Relaxed structures from a DFT study of an O vacancy in amorphous In-Ga-Zn oxide (In:Ga:Zn = 1:4:1)

They can include metastable forms and reference structures, such as a clean host or a free molecule. Learned potentials proposed many of the starting structures, and made any amorphous part.

A periodic cell (Ga48In12O101Zn12), relaxed in HSE06:
173
Lattice="12.821 0 0 0 12.821 0 0 0 12.821" pbc="T T T"
O 8.306 12.708 0.037
O 10.851 1.727 0.103
O 5.96 4.961 0.2
O 11.84 11.435 0.247
Ga 4.46 1.219 0.285
O 0.264 7.754 0.493
O 10.437 8.912 0.506
In 3.595 11.162 0.461
Ga 12.646 1.671 0.561
O 6.225 1.882 0.596
O 1.473 4.875 0.618
O 8.672 3.786 0.693
O 10.612 6.142 0.833
In 4.532 6.412 0.785
O 2.779 7.455 0.803
Zn 7.682 7.387 0.914
Ga 6.854 3.586 1.026
O 7.67 9.348 1.184
O 3.398 2.733 1.281
O 1.638 10.395 1.267
Ga 7.381 0.573 1.42
O 0.699 0.333 1.479
Ga 11.532 7.657 1.52
O 3.729 0.088 1.581
Ga 9.479 5.058 1.795
Ga 1.386 8.631 1.825
Ga 9.357 9.714 1.765
Ga 0.11 11.389 1.793
Zn 9.998 2.249 1.857
O 5.919 7.53 1.873
O 12.778 2.945 1.975
O 4.507 10.175 2.129
Ga 0.606 4.671 2.245
Ga 6.135 9.347 2.253
Zn 2.348 1.057 2.452
O 8.302 1.686 2.528
O 8.261 6.24 2.498
O 12.377 9.102 2.472
O 9.434 11.287 2.698
O 6.547 12.373 2.674
O 6.543 3.818 2.841
O 4.243 5.543 2.837
O 12.502 6.195 2.789
O 10.34 3.933 2.907
O 11.023 1.02 3.02
Zn 3.556 3.669 3.038
Zn 6.267 5.731 3.072
O 9.981 8.537 3.147
Ga 12.487 1.957 3.522
O 1.744 4.332 3.62
O 1.837 8.054 3.568
O 12.201 11.405 3.571
Ga 7.826 11.525 3.71
Zn 5.241 0.574 3.788
Ga 7.557 2.652 3.897
O 6.948 9.888 3.858
Ga 3.842 10.433 3.856
O 3.718 1.871 3.982
Ga 11.354 9.608 4.01
O 1.163 1.04 4.083
Ga 10.528 12.412 4.065
In 3.384 6.862 4.197
O 2.072 10.909 4.183
In 8.759 7.179 4.299
Ga 12.222 6.699 4.512
O 4.373 8.734 4.504
Ga 10.358 4.172 4.746
O 6.601 6.651 4.723
O 10.483 6.091 4.773
O 4.597 11.82 4.81
O 8.816 12.569 4.841
O 6.509 1.595 4.921
O 12.029 3.076 4.95
Ga 0.768 12.225 4.96
O 8.633 3.532 5.078
O 12.258 8.393 5.159
In 1.309 9.33 5.273
Zn 1.07 4.223 5.417
In 6.241 8.762 5.538
O 10.508 10.436 5.484
O 11.678 0.204 5.595
Ga 2.936 1.528 5.618
O 8.272 8.393 5.845
O 2.703 5.837 5.882
O 0.074 5.941 6.188
O 0.372 10.956 6.327
O 1.905 0.18 6.375
O 2.383 3.141 6.415
O 5.143 4.343 6.374
Ga 6.213 5.829 6.351
Ga 11.55 1.895 6.457
Zn 5.793 2.478 6.474
Ga 4.923 12.003 6.603
O 10.51 4.296 6.666
O 2.433 8.393 6.737
In 8.359 0.416 6.8
O 4.405 1.053 6.796
Ga 11.367 11.502 6.924
O 9.812 1.871 6.979
O 7.819 5.33 6.972
O 5.364 7.322 7.026
O 5.157 9.982 6.966
O 6.708 12.07 6.978
Ga 8.804 3.528 7.073
In 9.763 9.063 7.051
Ga 3.498 4.534 7.165
Ga 11.302 5.802 7.271
Ga 1.558 6.815 7.254
O 12.773 2.586 7.603
Ga 4.095 8.54 7.557
O 7.343 2.392 7.677
O 10.034 7.027 7.821
O 9.693 11.936 7.777
Ga 1.239 12.355 7.969
O 11.32 9.955 8.143
O 12.267 12.732 8.19
Zn 1.873 2.49 8.282
O 2.566 5.701 8.372
O 8.283 9.662 8.425
Ga 8.618 5.953 8.496
O 0.385 7.759 8.458
O 3.744 3.326 8.727
In 6.413 10.795 8.654
O 4.475 11.821 8.702
Zn 4.328 0.993 8.822
O 11.915 5.24 8.905
Ga 0.079 9.512 8.922
O 1.47 10.746 8.88
O 8.842 4.171 9.008
Ga 12.25 3.487 9.122
O 2.25 0.735 9.17
O 3.787 8.795 9.325
Ga 7.326 2.998 9.497
Ga 9.277 11.235 9.483
Ga 11.512 0.561 9.743
O 7.639 6.878 9.712
O 1.139 3.519 9.816
O 7.619 12.036 9.777
O 5.72 1.806 9.932
O 11.133 2.339 9.973
Ga 2.173 5.007 10.036
Zn 12.455 6.751 9.979
Ga 8.031 8.639 9.987
In 3.203 10.801 10.035
O 6.183 4.359 10.256
O 6.388 9.407 10.277
Ga 4.584 3.292 10.411
O 10.361 12.265 10.58
O 9.384 9.679 10.715
Ga 4.871 8.567 10.834
O 12.481 9.795 10.812
O 0.076 0.236 10.92
O 8.196 2.148 10.88
O 1.293 6.357 10.903
Ga 1.857 0.94 11.05
O 10.936 7.271 11.012
In 6.938 0.435 11.276
Ga 6.658 5.809 11.32
O 3.391 4.498 11.365
In 9.85 3.254 11.453
Ga 10.891 9.046 11.548
O 3.524 1.92 11.55
O 5.256 7.014 11.642
O 2.14 11.884 11.63
O 3.888 9.813 11.739
Ga 0.243 11.376 11.667
Ga 10.011 5.887 11.859
O 1.101 2.245 12.217
O 8.209 6.454 12.175
O 5.178 12.534 12.198
Zn 10.211 12.63 12.508
Ga 2.477 3.409 12.652
Ga 1.468 6.569 12.676

A periodic cell (Ga48In12O101Zn12), relaxed in r2SCAN:
173
Lattice="12.821 0 0 0 12.821 0 0 0 12.821" pbc="T T T"
O 6.031 4.989 0.119
O 10.852 1.599 0.193
Ga 4.456 1.256 0.326
O 11.859 11.438 0.297
O 6.252 1.879 0.532
O 8.764 3.79 0.549
O 10.533 8.86 0.51
In 3.642 11.201 0.479
Ga 12.658 1.692 0.6
O 1.448 4.862 0.615
In 4.419 6.403 0.6
O 0.674 7.729 0.697
O 10.736 6.124 0.789
Zn 7.635 7.325 0.801
Ga 6.911 3.597 0.918
O 7.688 9.28 1.137
O 3.422 2.743 1.292
Ga 7.4 0.562 1.382
O 1.629 10.496 1.354
O 0.749 0.39 1.532
Ga 11.719 7.582 1.454
O 3.811 0.112 1.69
Ga 9.527 5.069 1.72
O 5.866 7.481 1.759
Ga 9.376 9.635 1.76
Zn 10.056 2.216 1.944
Ga 0.093 11.51 1.853
O 12.732 2.955 2.01
Ga 1.277 8.848 2.083
O 4.481 10.109 2.111
Ga 0.595 4.682 2.232
Ga 6.133 9.284 2.209
O 8.279 6.238 2.395
Zn 2.386 1.109 2.495
O 8.314 1.699 2.473
O 12.294 9.081 2.508
O 9.458 11.263 2.647
O 6.557 12.342 2.612
O 6.598 3.848 2.727
O 12.494 6.211 2.792
O 10.321 3.94 2.884
O 4.222 5.534 2.879
Zn 6.224 5.749 2.951
O 11.07 1.004 3.082
Zn 3.556 3.699 3.062
O 9.903 8.563 3.222
Ga 12.518 1.984 3.59
O 1.713 4.308 3.617
O 1.846 8.045 3.635
O 12.201 11.402 3.617
Zn 5.192 0.556 3.677
Ga 7.843 11.501 3.65
Ga 7.538 2.671 3.832
O 6.957 9.856 3.807
Ga 3.826 10.411 3.851
O 3.698 1.911 3.985
Ga 11.269 9.617 4.045
O 1.188 1.044 4.148
Ga 10.534 12.419 4.144
O 2.044 10.86 4.201
In 3.427 6.843 4.275
In 8.702 7.14 4.268
Ga 12.177 6.716 4.517
O 4.39 8.729 4.493
O 6.561 6.637 4.65
Ga 10.341 4.179 4.738
O 10.45 6.086 4.734
O 6.462 1.601 4.813
O 4.586 11.822 4.753
O 8.788 12.578 4.804
O 12.027 3.107 4.995
O 8.598 3.554 5.032
Ga 0.757 12.212 5.01
O 12.193 8.411 5.183
Zn 1.074 4.287 5.422
In 1.27 9.317 5.366
In 6.252 8.78 5.528
O 10.471 10.494 5.512
Ga 2.867 1.54 5.606
O 11.691 0.238 5.659
O 2.671 5.781 5.914
O 8.262 8.351 5.864
O 0.061 5.973 6.161
Ga 6.172 5.811 6.291
O 1.934 0.123 6.396
Zn 5.763 2.466 6.377
O 5.099 4.322 6.363
O 0.342 10.933 6.365
Ga 11.539 1.964 6.549
O 2.281 3.115 6.452
Ga 4.889 12.024 6.554
O 4.384 1.063 6.741
O 10.471 4.322 6.662
O 2.464 8.335 6.724
In 8.332 0.427 6.785
O 9.762 1.897 6.912
O 7.796 5.351 6.902
O 5.13 9.994 6.946
O 6.69 12.054 6.897
Ga 8.759 3.541 7.031
O 5.356 7.317 6.989
In 9.781 9.031 7.048
Ga 11.358 11.526 6.97
Ga 3.459 4.473 7.202
Ga 11.325 5.785 7.289
Ga 1.548 6.787 7.296
O 7.291 2.385 7.616
Ga 4.103 8.536 7.561
O 12.617 2.659 7.816
O 10.043 7.012 7.83
O 9.703 12.009 7.809
Ga 1.281 12.366 8.015
O 11.292 9.968 8.193
O 12.304 12.69 8.224
Zn 1.68 2.555 8.352
O 2.552 5.671 8.415
Ga 8.594 5.956 8.439
O 8.307 9.692 8.42
O 0.429 7.814 8.469
In 6.402 10.827 8.607
O 3.671 3.253 8.722
O 4.46 11.863 8.694
Zn 4.253 1.06 8.751
O 12.15 5.326 8.832
Ga 0.085 9.55 8.942
O 1.508 10.749 8.901
O 8.788 4.169 8.957
O 2.224 0.777 9.189
O 3.8 8.807 9.327
Ga 7.277 3.003 9.435
Ga 12.066 3.614 9.46
Ga 9.261 11.25 9.483
O 7.638 6.898 9.673
O 7.61 12.093 9.719
Ga 11.534 0.495 9.758
O 5.673 1.797 9.892
O 11.011 2.206 9.978
O 1.052 3.537 9.971
Zn 12.556 6.795 10.024
Ga 8.021 8.663 9.976
Ga 2.1 5.03 10.094
In 3.238 10.815 10.068
O 6.146 4.373 10.166
O 6.394 9.482 10.259
Ga 4.556 3.285 10.394
O 10.391 12.19 10.622
Ga 4.905 8.588 10.816
O 9.319 9.723 10.778
O 12.512 9.852 10.841
O 8.06 2.135 10.864
O 11.017 7.43 10.944
O 0.09 0.246 10.97
O 1.364 6.44 11.001
Ga 1.868 0.965 11.072
In 6.85 0.419 11.242
O 10.882 4.546 11.179
Ga 6.732 5.793 11.228
O 3.397 4.483 11.351
Ga 10.889 9.165 11.539
O 3.526 1.915 11.574
In 9.797 2.868 11.59
O 5.434 7.074 11.587
Ga 0.289 11.396 11.72
O 2.175 11.899 11.683
Ga 10.16 6.072 11.818
O 3.861 9.752 11.789
O 8.333 6.376 12.107
O 5.119 12.518 12.223
O 1.114 2.237 12.269
Zn 10.204 12.497 12.561
Ga 2.477 3.429 12.67
Ga 1.904 6.574 12.755
O 8.304 12.714 12.795

A periodic cell (Ga48In12O101Zn12), relaxed in HSE06:
173
Lattice="12.821 0 0 0 12.821 0 0 0 12.821" pbc="T T T"
O 6.028 5.009 0.129
O 10.85 1.616 0.188
Ga 4.458 1.253 0.32
O 11.869 11.45 0.29
O 6.242 1.899 0.548
O 10.543 8.877 0.511
In 3.65 11.199 0.466
Ga 12.656 1.705 0.593
O 8.75 3.805 0.552
O 1.451 4.848 0.624
In 4.422 6.415 0.592
O 0.685 7.716 0.704
O 10.713 6.146 0.808
Zn 7.628 7.324 0.819
Ga 6.904 3.613 0.926
O 7.692 9.277 1.154
O 3.421 2.741 1.29
Ga 7.389 0.584 1.384
Ga 11.727 7.58 1.448
O 1.623 10.498 1.361
O 0.732 0.406 1.536
O 3.782 0.104 1.648
Ga 9.513 5.072 1.728
O 5.851 7.492 1.757
Ga 9.381 9.629 1.767
Ga 0.096 11.523 1.845
Zn 10.055 2.218 1.951
O 12.709 2.957 2.009
Ga 1.272 8.85 2.08
O 4.486 10.123 2.111
Ga 0.59 4.672 2.234
Ga 6.131 9.289 2.21
O 8.279 6.249 2.409
Zn 2.387 1.098 2.496
O 8.306 1.716 2.475
O 12.293 9.059 2.509
O 6.563 12.366 2.624
O 6.604 3.867 2.732
O 9.456 11.254 2.652
O 12.503 6.203 2.799
O 10.307 3.946 2.887
O 4.214 5.544 2.91
Zn 6.212 5.764 2.964
O 11.062 0.996 3.084
Zn 3.546 3.7 3.057
O 9.903 8.57 3.233
Ga 12.512 1.973 3.582
O 1.7 4.278 3.614
O 1.868 8.068 3.628
O 12.198 11.391 3.606
Ga 7.843 11.499 3.641
Zn 5.209 0.563 3.717
Ga 7.538 2.691 3.833
O 6.94 9.868 3.807
Ga 3.835 10.413 3.852
O 3.687 1.895 3.988
Ga 11.278 9.613 4.046
O 1.174 1.032 4.142
Ga 10.534 12.408 4.139
O 2.057 10.864 4.215
In 3.422 6.859 4.279
In 8.711 7.146 4.272
Ga 12.174 6.716 4.515
O 4.393 8.732 4.501
Ga 10.338 4.178 4.738
O 10.449 6.087 4.733
O 6.578 6.644 4.66
O 6.461 1.633 4.819
O 4.593 11.817 4.767
O 8.79 12.554 4.81
O 12.01 3.091 4.986
O 8.601 3.555 5.037
Ga 0.759 12.211 5.009
O 12.222 8.411 5.166
Zn 1.088 4.294 5.421
In 1.281 9.323 5.361
In 6.257 8.778 5.522
O 10.483 10.477 5.518
Ga 2.874 1.537 5.615
O 11.684 0.224 5.655
O 8.266 8.368 5.848
O 2.668 5.797 5.91
O 0.058 5.975 6.162
Ga 6.174 5.82 6.295
O 1.921 0.137 6.4
Zn 5.769 2.471 6.4
O 5.1 4.336 6.376
O 0.349 10.934 6.355
Ga 11.533 1.952 6.527
O 2.294 3.119 6.45
Ga 4.906 12.022 6.561
O 4.385 1.056 6.748
O 10.468 4.321 6.658
O 2.459 8.345 6.729
In 8.352 0.414 6.781
O 9.761 1.893 6.905
O 7.788 5.349 6.911
O 5.154 9.998 6.945
O 6.694 12.083 6.933
Ga 8.759 3.538 7.032
O 5.354 7.327 6.979
In 9.769 9.037 7.049
Ga 11.363 11.513 6.967
Ga 3.46 4.48 7.202
Ga 11.32 5.783 7.283
Ga 1.548 6.794 7.298
Ga 4.109 8.55 7.548
O 7.3 2.384 7.626
O 12.621 2.628 7.795
O 10.037 7.011 7.809
O 9.706 11.999 7.813
Ga 1.273 12.363 8.013
O 11.301 9.951 8.172
O 12.3 12.676 8.226
Zn 1.697 2.543 8.343
O 2.544 5.665 8.408
Ga 8.598 5.952 8.436
O 8.305 9.696 8.414
O 0.434 7.803 8.486
In 6.406 10.832 8.614
O 3.679 3.261 8.721
O 4.46 11.844 8.7
Zn 4.261 1.04 8.763
O 12.116 5.309 8.833
O 8.785 4.169 8.948
Ga 0.081 9.54 8.941
O 1.5 10.743 8.894
O 2.225 0.767 9.187
O 3.807 8.813 9.314
Ga 7.285 3.004 9.439
Ga 12.083 3.584 9.408
Ga 9.261 11.253 9.489
O 7.657 6.898 9.673
O 7.608 12.071 9.745
Ga 11.536 0.497 9.755
O 5.676 1.797 9.898
O 1.054 3.532 9.942
O 11.024 2.211 9.984
Zn 12.547 6.766 10.032
Ga 8.022 8.664 9.962
Ga 2.106 5.017 10.086
In 3.225 10.802 10.053
O 6.156 4.364 10.186
O 6.396 9.471 10.241
Ga 4.56 3.281 10.387
O 10.39 12.198 10.618
Ga 4.906 8.593 10.803
O 9.331 9.713 10.756
O 12.504 9.854 10.835
O 8.073 2.13 10.859
O 0.095 0.24 10.956
O 1.362 6.411 11.004
O 11.022 7.424 10.964
Ga 1.872 0.953 11.071
In 6.864 0.421 11.246
O 10.844 4.56 11.205
Ga 6.725 5.8 11.233
O 3.39 4.46 11.344
Ga 10.888 9.159 11.538
O 3.525 1.899 11.573
In 9.797 2.879 11.586
O 5.419 7.074 11.57
Ga 0.284 11.396 11.709
O 2.171 11.885 11.667
Ga 10.139 6.083 11.837
O 3.875 9.77 11.77
O 8.316 6.394 12.11
O 5.15 12.526 12.235
O 1.116 2.232 12.26
Zn 10.203 12.517 12.554
Ga 2.477 3.418 12.67
Ga 1.899 6.552 12.755
O 8.3 12.733 12.807
